Relaxed surfaces of Nb2SnB3 (Cmmm)

Miller indices refer to the conventional cell with roughly a = 3.1 Å, b = 30.4 Å, c = 3.3 Å. A slab's termination, or an adsorbate's site, needn't be the most stable one. Unless it was free, the lattice is the bulk crystal's, which may come from another functional.

A (010) slab (6 B, 4 Nb and 2 Sn atoms), relaxed in RPBE:
12
Lattice="3.1274 0 0 0 3.3069 0 0 0 26.9678" pbc="T T F"
Sn 0 1.653 7.221
Nb 1.564 0 9.489
B 0 1.653 10.275
B 1.564 1.653 11.178
Nb 0 0 12.13
B 1.564 1.653 13.033
B 0 1.653 13.935
Nb 1.564 0 14.838
B 0 1.653 15.79
B 1.564 1.653 16.693
Nb 0 0 17.479
Sn 1.564 1.653 19.747

A (010) slab with H added as an adsorbate (24 B, 1 H, 16 Nb and 8 Sn atoms), relaxed in RPBE with the first 24 atoms held:
49
Lattice="0 6.6138 0 -6.2549 -3.3069 0 0 0 26.9678" pbc="T T F"
Sn -3.127 -1.653 5.971
Sn -3.127 1.653 5.971
Sn 0 1.653 5.971
Sn 0 4.96 5.971
Nb -4.691 0 8.239
Nb -1.564 0 8.239
Nb -4.691 3.307 8.239
Nb -1.564 3.307 8.239
B -3.127 -1.653 9.025
B -3.127 1.653 9.025
B 0 1.653 9.025
B 0 4.96 9.025
B -4.691 -1.653 9.928
B -4.691 1.653 9.928
B -1.564 1.653 9.928
B -1.564 4.96 9.928
Nb -3.127 0 10.88
Nb 0 0 10.88
Nb -3.127 3.307 10.88
Nb 0 3.307 10.88
B -4.691 -1.653 11.783
B -4.691 1.653 11.783
B -1.564 1.653 11.783
B -1.564 4.96 11.783
B -3.127 1.653 12.686
B -0.002 1.653 12.684
B -3.126 4.96 12.684
B 0 4.96 12.686
Nb -4.691 0.004 13.591
Nb -1.564 0 13.588
Nb -4.691 3.303 13.591
Nb -1.564 3.307 13.588
B -6.253 1.653 14.541
B -3.129 1.653 14.541
B -0.005 1.653 14.532
B -3.122 4.96 14.532
B -4.691 -1.654 15.394
B -1.565 1.653 15.442
B -1.562 4.96 15.442
B -4.691 1.653 15.455
Nb -6.25 -0.002 16.237
Nb -3.132 -0.002 16.237
Nb -6.25 3.309 16.237
Nb -3.133 3.309 16.237
Sn -4.691 -1.651 18.224
Sn -1.603 1.648 18.535
Sn -4.691 1.655 18.527
Sn -1.524 4.955 18.535
H -4.691 -1.651 19.973

A (010) slab with H added as an adsorbate (24 B, 1 H, 16 Nb and 8 Sn atoms), relaxed in RPBE with the first 24 atoms held:
49
Lattice="0 6.6138 0 -6.2549 -3.3069 0 0 0 26.9678" pbc="T T F"
Sn -3.127 -1.653 5.971
Sn -3.127 1.653 5.971
Sn 0 1.653 5.971
Sn 0 4.96 5.971
Nb -4.691 0 8.239
Nb -1.564 0 8.239
Nb -4.691 3.307 8.239
Nb -1.564 3.307 8.239
B -3.127 -1.653 9.025
B -3.127 1.653 9.025
B 0 1.653 9.025
B 0 4.96 9.025
B -4.691 -1.653 9.928
B -4.691 1.653 9.928
B -1.564 1.653 9.928
B -1.564 4.96 9.928
Nb -3.127 0 10.88
Nb 0 0 10.88
Nb -3.127 3.307 10.88
Nb 0 3.307 10.88
B -4.691 -1.653 11.783
B -4.691 1.653 11.783
B -1.564 1.653 11.783
B -1.564 4.96 11.783
B -3.127 -1.653 12.685
B -3.128 1.654 12.685
B 0 1.656 12.685
B 0 4.958 12.685
Nb -4.69 0 13.589
Nb -1.565 0 13.589
Nb -4.69 3.307 13.589
Nb -1.564 3.307 13.589
B -3.127 -1.653 14.532
B -3.128 1.654 14.532
B 0 1.662 14.541
B 0 4.953 14.541
B -4.691 -1.653 15.439
B -4.691 1.654 15.439
B -1.564 1.654 15.439
B -1.563 4.96 15.439
Nb -3.134 0.001 16.214
Nb 0 0.001 16.25
Nb -3.121 3.308 16.214
Nb 0 3.307 16.242
H 0 6.607 18.105
Sn -4.669 -1.621 18.496
Sn -4.669 1.621 18.502
Sn -1.586 1.686 18.496
Sn -1.586 4.928 18.502

A (010) slab (24 B, 16 Nb and 8 Sn atoms), relaxed in RPBE with the first 24 atoms held:
48
Lattice="0 6.6138 0 -6.2549 -3.3069 0 0 0 26.9678" pbc="T T F"
Sn -3.127 -1.653 5.971
Sn -3.127 1.653 5.971
Sn 0 1.653 5.971
Sn 0 4.96 5.971
Nb -4.691 0 8.239
Nb -1.564 0 8.239
Nb -4.691 3.307 8.239
Nb -1.564 3.307 8.239
B -3.127 -1.653 9.025
B -3.127 1.653 9.025
B 0 1.653 9.025
B 0 4.96 9.025
B -4.691 -1.653 9.928
B -4.691 1.653 9.928
B -1.564 1.653 9.928
B -1.564 4.96 9.928
Nb -3.127 0 10.88
Nb 0 0 10.88
Nb -3.127 3.307 10.88
Nb 0 3.307 10.88
B -4.691 -1.653 11.783
B -4.691 1.653 11.783
B -1.564 1.653 11.783
B -1.564 4.96 11.783
B -3.127 -1.653 12.686
B -3.128 1.653 12.686
B 0 1.653 12.686
B 0 4.96 12.686
Nb -4.691 0 13.592
Nb -1.564 0 13.59
Nb -4.691 3.307 13.592
Nb -1.564 3.307 13.59
B -3.128 -1.653 14.541
B -3.128 1.654 14.541
B 0 1.654 14.541
B 0 4.96 14.541
B -4.691 -1.653 15.444
B -4.691 1.654 15.443
B -1.564 1.654 15.442
B -1.564 4.96 15.442
Nb -3.122 0 16.23
Nb -0.005 0 16.23
Nb -3.122 3.307 16.23
Nb -0.005 3.307 16.23
Sn -4.691 -1.654 18.476
Sn -4.691 1.653 18.477
Sn -1.563 1.654 18.527
Sn -1.564 4.961 18.527
